Relaxed point defects in CaY2Sb3 (Immm)

Each is one defect in a periodic cell, named by the atoms that it adds and removes. Nearby atoms may have rearranged, and its site needn't be the most stable one. Unless it was free, the lattice is the bulk crystal's, which may come from another functional.

One Ca vacancy (Ca7Sb24Y16), relaxed in r2SCAN:
47
Lattice="8.8011 0 -6.2545 0 0 -12.509 0 13.3956 -25.0179" pbc="T T T"
Sb 6.604 11.102 -37.527
Y 2.199 11.196 -34.408
Y 6.602 11.196 -34.392
Y 4.384 8.916 -31.272
Sb 2.197 11.102 -31.272
Sb 6.709 11.111 -31.272
Y 6.602 11.196 -28.153
Ca 6.605 6.698 -28.146
Sb 0 9.019 -28.148
Sb 4.401 9.025 -28.145
Y 2.199 11.196 -28.137
Sb 2.237 6.698 -25.018
Sb 6.583 6.698 -25.018
Y 0 8.851 -25.018
Y 4.417 8.916 -25.018
Sb 2.092 11.111 -25.018
Sb 4.401 4.37 -21.891
Ca 2.196 6.698 -21.891
Ca 6.605 6.698 -21.89
Sb 0 9.019 -21.887
Sb 4.401 9.025 -21.891
Sb 6.709 2.284 -18.763
Y 0 4.485 -18.763
Y 4.384 4.479 -18.763
Sb 2.218 6.698 -18.763
Sb 6.564 6.698 -18.763
Y 0 8.911 -18.763
Y 2.199 2.2 -15.628
Y 6.602 2.2 -15.644
Sb 0 4.377 -15.639
Sb 4.401 4.37 -15.636
Ca 2.196 6.698 -15.635
Ca 4.35 0 -12.509
Sb 2.092 2.284 -12.509
Sb 6.604 2.294 -12.509
Y 0 4.544 -12.509
Y 4.417 4.479 -12.509
Sb 0 0 -9.618
Sb 4.401 0 -9.382
Y 2.199 2.2 -9.39
Y 6.602 2.2 -9.374
Sb 0 4.377 -9.379
Ca 0 0 -6.254
Ca 4.451 0 -6.254
Sb 2.197 2.294 -6.254
Sb 4.401 0 -3.127
Sb 0 0 -2.89

One Y vacancy (Ca8Sb24Y15), relaxed in r2SCAN:
47
Lattice="8.8011 0 -6.2545 0 0 -12.509 0 13.3956 -25.0179" pbc="T T T"
Sb 6.661 11.101 -37.521
Ca 4.51 13.246 -37.523
Y 2.191 11.187 -34.406
Y 6.611 11.187 -34.39
Y 4.275 8.955 -31.289
Sb 6.525 11.03 -31.268
Sb 2.141 11.101 -31.275
Ca 4.291 13.246 -31.272
Sb 8.799 9.016 -28.161
Ca 6.568 6.756 -28.144
Sb 0.003 9.016 -28.125
Sb 4.401 9.018 -28.143
Y 2.186 11.177 -28.137
Y 6.616 11.177 -28.15
Sb 2.169 6.66 -25.017
Sb 6.681 6.718 -25.039
Y 0 8.971 -25.016
Y 4.526 8.955 -24.998
Sb 2.277 11.03 -25.019
Ca 0 13.067 -25.016
Sb 4.401 4.395 -21.889
Ca 2.196 6.767 -21.86
Ca 6.605 6.767 -21.918
Sb 4.401 9.032 -21.889
Sb 7.523 4.055 -19.45
Y 0 4.503 -18.762
Sb 6.633 6.66 -18.761
Y 0 8.952 -18.762
Y 4.231 4.663 -18.749
Sb 2.121 6.718 -18.738
Y 2.257 2.163 -15.811
Sb 4.401 0.011 -15.634
Sb 0.078 4.393 -15.643
Sb 4.401 4.353 -15.634
Sb 8.723 4.393 -15.625
Ca 2.233 6.756 -15.634
Y 6.544 2.163 -15.458
Sb 6.56 2.321 -12.53
Y 4.57 4.663 -12.52
Sb 1.279 4.055 -11.819
Y 6.572 2.201 -9.585
Sb 0.002 0.094 -9.477
Sb 4.401 0.057 -9.38
Sb 8.8 0.094 -9.283
Y 2.229 2.201 -9.174
Ca 0 0.002 -6.253
Sb 2.241 2.321 -6.23

One Sb vacancy (Ca8Sb23Y16), relaxed in r2SCAN:
47
Lattice="8.8011 0 -6.2545 0 0 -12.509 0 13.3956 -25.0179" pbc="T T T"
Sb 6.614 11.073 -37.532
Y 2.195 11.174 -34.4
Y 6.663 11.184 -34.4
Sb 4.475 13.331 -34.4
Y 4.401 8.906 -31.272
Sb 2.187 11.073 -31.278
Sb 6.614 11.073 -31.267
Ca 6.455 6.839 -28.145
Sb 0 8.966 -28.145
Sb 4.344 9.067 -28.145
Y 2.138 11.184 -28.145
Y 6.606 11.174 -28.145
Sb 4.326 13.331 -28.145
Sb 2.19 6.68 -24.989
Sb 6.611 6.68 -25.047
Y 0 8.888 -25.01
Y 4.401 8.906 -25.018
Sb 2.187 11.073 -25.013
Sb 4.345 4.374 -21.891
Ca 6.571 6.691 -21.891
Ca 2.347 6.839 -21.891
Sb 0 8.977 -21.891
Sb 4.457 9.067 -21.891
Y 4.401 4.474 -18.763
Sb 2.19 6.68 -18.792
Y 0 8.888 -18.771
Sb 6.647 2.354 -18.715
Sb 6.611 6.68 -18.735
Y 0 4.52 -18.556
Y 6.418 2.021 -15.636
Y 2.21 2.211 -15.636
Sb 0 4.391 -15.636
Sb 4.456 4.374 -15.636
Ca 2.231 6.691 -15.636
Y 0 4.52 -12.717
Sb 6.647 2.354 -12.558
Ca 0 0.012 -12.504
Ca 4.401 0.011 -12.509
Sb 2.154 2.354 -12.46
Y 4.401 4.474 -12.509
Sb 0 0.041 -9.382
Y 2.383 2.021 -9.382
Y 6.591 2.211 -9.382
Ca 0 0.012 -6.26
Ca 4.401 0.011 -6.254
Sb 2.154 2.354 -6.303
Sb 0 0.027 -3.127
